Relaxed crystal structures

NiMoO4 (P2/c), relaxed in HSE06:
{"group": "P2/c", "cell": {"a": 4.6, "b": 5.689, "c": 4.848, "beta": 90.77}, "sites": [["Ni", "2e", 0, 0.1628, 0.25], ["Mo", "2f", 0.5, 0.6863, 0.25], ["O", "4g", 0.2439, 0.124, 0.9038], ["O", "4g", 0.2816, 0.3923, 0.4357]]}

VO(SeO3) (P21/c), relaxed in HSE06:
{"group": "P2_1/c", "cell": {"a": 4.21, "b": 9.77, "c": 7.976, "beta": 99.34}, "sites": [["V", "4e", 0.0411, 0.0038, 0.3056], ["Se", "4e", 0.1825, 0.71, 0.5344], ["O", "4e", 0.008, 0.1295, 0.5041], ["O", "4e", 0.1021, 0.1202, 0.889], ["O", "4e", 0.13, 0.6594, 0.3304], ["O", "4e", 0.4156, 0.503, 0.8048]]}

VTeO4 (P21/c), relaxed in r2SCANh:
{"group": "P2_1/c", "cell": {"a": 4.463, "b": 13.447, "c": 5.393, "beta": 91.18}, "sites": [["V", "4e", 0.1802, 0.161, 0.1651], ["Te", "4e", 0.454, 0.6096, 0.8562], ["O", "4e", 0.1788, 0.6655, 0.3231], ["O", "4e", 0.2578, 0.0825, 0.8747], ["O", "4e", 0.3156, 0.2229, 0.4837], ["O", "4e", 0.335, 0.0484, 0.3659]]}

CrUO4 (Pbcn), relaxed in HSE06:
{"group": "Pbcn", "cell": {"a": 4.85, "b": 11.778, "c": 5.085}, "sites": [["Cr", "4c", 0, 0.0631, 0.25], ["U", "4c", 0, 0.3323, 0.25], ["O", "8d", 0.2188, 0.1894, 0.0948], ["O", "8d", 0.2742, 0.4471, 0.0717]]}

FeNbO4 (C2/m), relaxed in HSE06:
{"group": "C2/m", "cell": {"a": 12.512, "b": 3.822, "c": 6.667, "beta": 107.48}, "sites": [["Fe", "4i", 0.1982, 0, 0.3092], ["Nb", "4i", 0.1031, 0, 0.7277], ["O", "4i", 0.0537, 0, 0.3655], ["O", "4i", 0.1367, 0, 0.0081], ["O", "4i", 0.2562, 0, 0.6476], ["O", "4i", 0.3651, 0, 0.298]]}

FeNbO4 (P2/c), relaxed in HSE06:
{"group": "P2/c", "cell": {"a": 4.652, "b": 5.614, "c": 4.974, "beta": 90.41}, "sites": [["Fe", "2e", 0, 0.1706, 0.25], ["Nb", "2f", 0.5, 0.6836, 0.25], ["O", "4g", 0.2314, 0.1167, 0.9163], ["O", "4g", 0.2761, 0.3864, 0.4236]]}
